Relaxed surfaces of CdIn4SeSb4 (Cm)

Miller indices refer to the conventional cell with roughly a = 14.9 Å, b = 4.5 Å, c = 11.0 Å, beta = 119.5°. A slab's termination, or an adsorbate's site, needn't be the most stable one. Unless it was free, the lattice is the bulk crystal's, which may come from another functional.

A (510) slab (5 Cd, 20 In, 20 Sb and 5 Se atoms), relaxed in r2SCAN+rVV10 with the first 10 atoms held:
50
Lattice="10.9981 0 0 -3.7226 13.0587 0 0 0 23.5285" pbc="T T F"
Sb 4.639 1.44 11.738
In 0.09 4.082 11.684
Sb 1.059 6.674 11.72
Cd 3.822 6.688 11.695
Se 4.664 9.272 11.744
In 7.394 1.379 11.844
Sb 8.302 4.007 11.816
In 7.319 9.246 11.788
Sb -2.805 11.878 11.754
In -0.007 11.877 11.756
Sb -2.841 12.152 6.735
Sb 8.035 4.215 6.841
Sb 0.854 6.779 6.875
Sb 4.504 9.376 6.93
Se 4.679 1.569 7.102
In 7.189 9.713 7.618
Cd -0.231 12.3 7.642
In -0.278 4.358 7.666
In 7.15 1.756 7.782
In 3.487 6.933 7.776
In 0.162 0.058 9.286
Sb 1.068 2.713 9.425
Cd 3.851 2.723 9.362
In 7.382 5.246 9.402
In 0.068 7.896 9.391
In 3.711 10.422 9.443
Se 4.687 5.33 9.497
Sb 8.247 7.923 9.481
Sb 0.925 10.561 9.457
Sb 8.36 0.021 9.585
Se 8.371 0.053 13.971
Sb 0.996 2.678 13.953
Sb 4.599 5.316 14.013
Sb 1.064 10.61 14.016
In 0.132 7.966 14.077
Sb 8.303 7.958 14.093
In 0.054 0.041 14.157
In 3.824 2.609 14.201
In 7.369 5.322 14.155
Cd 3.858 10.467 14.156
Cd 7.135 1.655 15.695
In -0.115 4.474 15.727
In 3.44 7.042 15.869
In 7.069 9.648 15.941
In -0.201 12.275 15.852
Se 8.353 4.003 16.23
Sb 4.602 1.63 16.734
Sb 0.74 6.914 16.679
Sb 4.442 9.488 16.737
Sb -2.894 12.132 16.687

A (010) slab (5 Cd, 20 In, 20 Sb and 5 Se atoms), relaxed in r2SCAN+rVV10:
50
Lattice="10.9981 0 0 3.5528 12.9331 0 0 0 23.4562" pbc="T T F"
Sb 4.422 10.231 6.728
Sb 11.819 12.872 6.723
Sb 4.37 2.432 6.767
Sb 11.719 4.973 6.769
Se 8.243 7.819 7.129
In 7.067 2.288 7.565
In 3.401 4.906 7.624
In 7 10.089 7.645
Cd 14.45 12.7 7.621
In 10.768 7.418 7.695
In 3.678 1.442 9.321
In 11.048 3.889 9.318
In 3.701 9.225 9.28
In 11.066 11.955 9.266
Sb 8.263 3.988 9.424
Sb 4.651 6.605 9.424
Cd 7.434 6.634 9.425
Sb 11.87 9.246 9.442
Se 1.005 1.389 9.47
Sb 8.256 11.743 9.464
Cd 0.186 0.148 11.728
Sb 8.398 0.096 11.728
Sb 4.519 2.664 11.728
In 7.344 2.672 11.728
Sb 11.865 5.174 11.728
In 3.681 5.348 11.728
Se 8.298 7.874 11.728
In 10.99 7.862 11.728
Sb 4.54 10.408 11.728
In 7.319 10.383 11.728
Se 1.005 1.389 13.987
Sb 8.263 3.988 14.032
Sb 4.651 6.605 14.032
Cd 7.434 6.634 14.031
Sb 11.87 9.246 14.014
Sb 8.256 11.743 13.992
In 3.678 1.442 14.135
In 11.048 3.889 14.138
In 3.701 9.225 14.176
In 11.066 11.955 14.19
In 3.401 4.906 15.832
In 10.768 7.418 15.761
In 7 10.089 15.811
Cd 14.45 12.7 15.835
In 7.067 2.288 15.892
Se 8.243 7.819 16.327
Sb 4.37 2.432 16.689
Sb 11.719 4.973 16.688
Sb 4.422 10.231 16.728
Sb 11.819 12.872 16.733

A (30-2) slab (5 Cd, 20 In, 20 Sb and 5 Se atoms), relaxed in r2SCAN+rVV10 with the first 10 atoms held:
50
Lattice="4.5381 0 0 0 31.5723 0 0 0 23.5121" pbc="T T F"
In 2.269 9.404 11.741
Sb 0 20.584 11.695
In 2.269 22.177 11.744
Sb 0 26.844 11.739
In 2.269 28.45 11.737
Sb 0 1.656 11.798
In 2.269 3.262 11.814
Sb 0 7.822 11.817
Se 0 14.187 11.792
Cd 2.269 15.684 11.811
Sb 0 26.434 6.742
Sb 0 7.747 6.812
Sb 0 13.959 6.864
Sb 0 20.562 6.92
Se 0 1.381 7.153
In 2.269 9.129 7.642
In 2.269 15.396 7.612
In 2.269 27.822 7.562
Cd 2.269 2.616 7.778
In 2.269 21.844 7.871
In 0 18.999 9.319
Cd 0 25.389 9.342
In 0 0.06 9.419
In 0 6.437 9.352
In 0 12.787 9.446
Sb 2.269 29.99 9.373
Sb 2.269 4.784 9.462
Sb 2.269 17.368 9.531
Sb 2.269 11.16 9.561
Se 2.269 23.79 9.609
Se 2.269 4.828 13.986
Sb 2.269 11.07 14.015
Sb 2.269 17.441 13.976
In 0 12.709 14.137
In 0 19.08 14.146
Sb 2.269 23.734 14.089
In 0 25.37 14.117
Sb 2.269 30.009 14.085
In 0 0.076 14.173
Cd 0 6.441 14.257
In 2.269 2.871 15.705
Cd 2.269 27.871 15.805
In 2.269 8.973 15.91
In 2.269 15.45 15.878
In 2.269 21.641 15.939
Se 0 26.626 16.422
Sb 0 1.574 16.62
Sb 0 14.023 16.646
Sb 0 20.251 16.747
Sb 0 7.618 16.796

A (11-4) slab (5 Cd, 20 In, 20 Sb and 5 Se atoms), relaxed in r2SCAN+rVV10 with the first 10 atoms held:
50
Lattice="7.7989 0 0 2.7321 18.4273 0 0 0 23.5378" pbc="T T F"
Sb 3.978 2.695 11.722
In 1.338 3.617 11.696
Sb 1.31 6.39 11.682
In 3.967 11.012 11.721
Sb 3.978 13.791 11.742
In 6.716 18.342 11.71
In 6.502 7.385 11.796
Sb 6.587 10.151 11.837
Se 9.238 17.493 11.788
Cd 9.202 14.776 11.856
Sb 4.103 2.884 6.814
Sb 6.877 10.293 6.787
Sb 4.195 13.971 6.78
Sb 9.439 17.652 6.816
Se 1.338 6.399 7.271
In 4.266 0.212 7.641
In 4.384 11.314 7.569
In 6.902 7.697 7.723
In 9.555 15.013 7.687
Cd 1.729 3.793 7.87
In 5.226 3.517 9.3
In 5.237 14.692 9.331
In 2.647 7.326 9.389
Sb 2.646 10.115 9.39
In 7.775 11.038 9.415
Cd 10.382 18.362 9.367
Sb 5.262 6.334 9.471
Sb 5.255 17.501 9.487
Se 7.783 2.687 9.555
Sb 7.887 13.837 9.581
Sb 7.798 2.711 13.992
Sb 2.582 10.02 13.978
Sb 5.331 17.367 13.965
Sb 5.239 6.458 14.099
In 2.551 7.198 14.147
Se 7.901 13.78 14.063
In 5.312 14.554 14.096
In 10.475 18.331 14.065
In 5.144 3.669 14.152
Cd 7.814 11.042 14.207
In 4.352 11.175 15.73
In 9.604 14.895 15.723
In 4.201 0.253 15.807
In 1.663 3.984 15.893
Cd 6.975 7.649 15.89
Se 6.633 10.246 16.458
Sb 4.235 13.815 16.621
Sb 9.376 17.537 16.556
Sb 4.11 2.873 16.69
Sb 1.581 6.618 16.743

A (001) slab (2 Cd, 8 In, 8 Sb and 2 Se atoms), relaxed in r2SCAN+rVV10 with the first 10 atoms held:
20
Lattice="4.5381 0 0 -2.269 7.4615 0 0 0 32.0959" pbc="T T F"
In 0 6.701 11.501
Sb 2.269 6.099 12.966
In 2.269 3.361 13.312
Sb 0 2.682 14.767
Cd 2.269 7.452 15.374
Se 0 6.8 16.722
In 0 4.164 17.094
Sb 2.269 3.468 18.542
In 2.269 0.708 18.997
Sb 2.269 7.45 20.419
Se 0 1.461 6.948
In 2.269 6.658 7.983
Sb 0 5.368 8.934
In 0 2.54 9.294
Sb 2.269 1.987 10.845
In 2.269 4.719 21.027
Sb 0 3.9 22.423
In 0 1.145 23.097
Cd 0 5.945 24.159
Sb 2.269 1.05 24.818

A (30-2) slab (8 Cd, 32 In, 32 Sb and 8 Se atoms), relaxed in r2SCAN+rVV10 with the first 26 atoms held:
80
Lattice="4.5381 0 0 0 31.5723 0 0 0 30.27" pbc="T T F"
Sb 0 1.656 11.798
In 2.269 3.262 11.814
Sb 0 7.822 11.817
Se 0 14.187 11.792
Cd 2.269 15.684 11.811
Sb 2.269 11.114 13.948
Se 2.269 4.717 14.044
In 0 12.707 13.996
Sb 2.269 17.375 13.991
In 0 18.981 13.989
In 0 31.506 13.993
Cd 0 6.214 14.064
Sb 2.269 23.758 14.05
In 0 25.365 14.067
Sb 2.269 29.924 14.07
Sb 0 1.644 16.2
In 2.269 3.237 16.249
Sb 0 7.905 16.244
In 2.269 9.511 16.242
In 2.269 22.037 16.246
Sb 0 14.289 16.303
In 2.269 15.895 16.32
Sb 0 20.455 16.322
Se 0 26.82 16.297
Cd 2.269 28.317 16.316
Sb 2.269 23.747 18.453
Sb 0 26.455 6.725
Sb 0 7.745 6.786
Sb 0 20.535 6.838
Sb 0 13.945 6.864
Se 0 1.418 7.147
In 2.269 9.127 7.617
In 2.269 15.377 7.626
In 2.269 27.835 7.564
Cd 2.269 2.641 7.789
In 2.269 21.806 7.817
In 0 18.994 9.247
In 0 6.464 9.341
Cd 0 25.337 9.292
In 0 0.082 9.408
In 0 12.77 9.441
Sb 2.269 30.01 9.366
Sb 2.269 4.809 9.48
Sb 2.269 17.365 9.53
Sb 2.269 11.141 9.554
Se 2.269 23.743 9.562
Sb 0 20.552 11.624
In 2.269 22.179 11.742
Sb 0 26.807 11.679
In 2.269 28.445 11.717
In 2.269 9.411 11.756
In 0 12.564 18.519
In 0 25.347 18.508
In 0 0.096 18.57
In 0 6.421 18.575
Sb 2.269 10.952 18.626
Cd 0 18.793 18.559
Sb 2.269 30.007 18.551
Sb 2.269 4.772 18.652
Se 2.269 17.261 18.651
Sb 0 20.576 20.716
Se 0 7.989 20.756
Sb 0 14.187 20.821
In 2.269 22.22 20.889
Sb 0 26.902 20.853
In 2.269 28.543 20.931
Sb 0 1.583 20.959
In 2.269 3.222 21.048
In 2.269 15.822 20.996
Cd 2.269 9.585 21.071
In 0 6.058 22.495
In 0 18.609 22.645
In 0 12.083 22.712
In 0 24.781 22.681
Cd 0 30.994 22.656
Se 2.269 29.749 23.265
Sb 2.269 4.78 23.447
Sb 2.269 17.2 23.462
Sb 2.269 23.393 23.491
Sb 2.269 10.738 23.618

A (510) slab (8 Cd, 32 In, 32 Sb and 8 Se atoms), relaxed in r2SCAN+rVV10 with the first 25 atoms held:
80
Lattice="10.9981 0 0 -3.7226 13.0587 0 0 0 30.2701" pbc="T T F"
In 7.394 1.379 11.844
Sb 8.302 4.007 11.816
In 0.09 8.025 13.932
Cd 3.822 10.631 13.942
In 0.044 0.13 14.036
Se 8.387 0.156 13.991
Sb 0.917 2.762 14.001
In 3.716 2.761 14.003
Sb 4.639 5.383 13.985
Sb 1.059 10.616 13.967
In 7.394 5.322 14.091
Sb 8.302 7.95 14.063
Sb 4.782 1.5 16.214
Cd 7.545 1.515 16.189
Se 8.387 4.098 16.238
Sb 0.917 6.704 16.249
Sb 4.639 9.325 16.232
In 0.09 11.967 16.179
In 0.044 4.073 16.283
In 3.716 6.703 16.25
In 7.394 9.265 16.338
Sb -2.696 11.892 16.31
In 3.812 2.851 18.426
Cd 7.545 5.457 18.437
Sb 4.782 5.443 18.462
Sb -2.854 12.15 6.666
Sb 0.863 6.785 6.794
Sb 4.513 9.362 6.848
Sb 8.017 4.261 6.853
Se 4.661 1.601 7.023
In 7.179 9.721 7.594
Cd -0.248 12.336 7.588
In -0.288 4.397 7.655
In 3.481 6.94 7.749
In 7.12 1.793 7.759
In 0.133 0.097 9.191
Cd 3.86 2.739 9.293
In 0.064 7.927 9.288
In 3.706 10.449 9.336
Sb 1.072 2.733 9.394
In 7.35 5.268 9.424
Sb 0.921 10.592 9.391
Sb 8.337 0.049 9.55
Se 4.66 5.36 9.504
Sb 8.243 7.939 9.467
Sb 1.045 6.728 11.63
Se 4.661 9.342 11.644
Sb 4.618 1.469 11.677
In 0.116 4.095 11.663
Cd 3.822 6.76 11.728
Sb -2.816 11.938 11.658
In 0.005 11.861 11.723
In 7.337 9.278 11.769
In 0.025 8.027 18.54
In 3.718 10.649 18.528
In 0.107 0.145 18.6
Sb 8.331 0.254 18.574
Sb 1.002 2.806 18.614
Se 8.349 8.058 18.565
Sb 0.894 10.681 18.559
Sb 4.694 1.478 20.733
Se -2.626 11.896 20.735
Sb 8.307 4.117 20.788
Sb 1.021 6.744 20.847
In 3.853 6.716 20.826
Sb 4.773 9.369 20.781
In 7.514 1.423 21.031
In 0.079 4.11 20.955
Cd 7.564 9.269 20.979
In 0.055 11.892 20.968
Cd 10.848 0.439 22.453
In 3.582 3.27 22.509
In 7.147 5.85 22.64
In 3.514 11.053 22.614
In -0.206 8.432 22.705
Se 1.056 2.788 23.028
Sb 8.33 0.393 23.529
Sb 4.447 5.711 23.451
Sb 8.174 8.273 23.543
Sb 0.832 10.906 23.489

A (11-4) slab (8 Cd, 32 In, 32 Sb and 8 Se atoms), relaxed in r2SCAN+rVV10 with the first 27 atoms held:
80
Lattice="7.7989 0 0 2.7321 18.4273 0 0 0 30.2752" pbc="T T F"
Sb 6.587 10.151 11.837
Cd 9.202 14.776 11.856
Sb 7.788 2.674 13.927
In 2.749 18.329 13.942
In 5.182 3.67 14.042
In 2.647 7.296 13.967
Sb 2.658 10.076 13.987
Se 7.918 13.777 14.034
In 5.395 14.626 13.956
Sb 5.389 17.406 13.968
Sb 5.266 6.435 14.083
Cd 7.881 11.06 14.102
In 1.327 3.58 16.213
Sb 1.337 6.36 16.233
In 4.075 10.911 16.202
Sb 4.069 13.691 16.213
In 9.228 14.613 16.187
Sb 9.2 17.386 16.173
Sb 3.946 2.719 16.329
Cd 6.561 7.344 16.348
Se 6.597 10.061 16.28
In 6.594 18.381 16.288
In 2.755 7.195 18.448
In 7.908 10.897 18.433
Sb 7.88 13.67 18.419
Sb 2.749 9.975 18.459
In 2.738 18.292 18.459
Sb 4.123 2.889 6.746
Sb 4.197 13.964 6.699
Sb 6.89 10.304 6.782
Sb 9.451 17.639 6.76
Se 1.352 6.407 7.224
In 4.39 11.325 7.546
In 4.291 0.22 7.597
In 9.57 15 7.648
In 6.926 7.709 7.712
Cd 1.757 3.797 7.825
In 5.249 3.53 9.225
In 5.262 14.704 9.232
In 2.647 7.337 9.343
Cd 10.398 18.362 9.304
Sb 5.266 6.342 9.449
Sb 2.655 10.127 9.374
In 7.779 11.045 9.416
Sb 5.273 17.512 9.442
Se 7.804 2.695 9.503
Sb 7.903 13.845 9.557
Sb 4.019 2.708 11.643
Sb 1.333 6.388 11.639
In 1.341 3.589 11.662
In 3.955 11.045 11.705
Sb 4.021 13.845 11.651
Se 9.266 17.503 11.715
In 6.719 18.33 11.684
In 6.506 7.369 11.777
Sb 7.855 2.673 18.567
Cd 5.26 3.673 18.582
Se 5.307 6.404 18.628
In 5.251 14.661 18.552
Sb 5.381 17.453 18.627
Sb 1.395 6.243 20.729
Sb 6.569 10.016 20.745
Sb 9.155 17.319 20.725
Se 3.979 2.653 20.811
In 1.399 3.434 20.911
In 6.545 7.217 20.904
In 3.897 10.943 20.897
Sb 4.006 13.735 20.858
In 9.121 14.496 20.878
Cd 6.587 18.334 21.002
In 0.407 0.037 22.476
In 5.667 3.771 22.488
In 3.003 7.549 22.577
In 8.239 11.286 22.642
Cd 5.744 14.936 22.641
Se 5.407 17.53 23.242
Sb 8.083 2.668 23.407
Sb 5.429 6.397 23.373
Sb 2.884 10.171 23.451
Sb 8.16 13.923 23.482
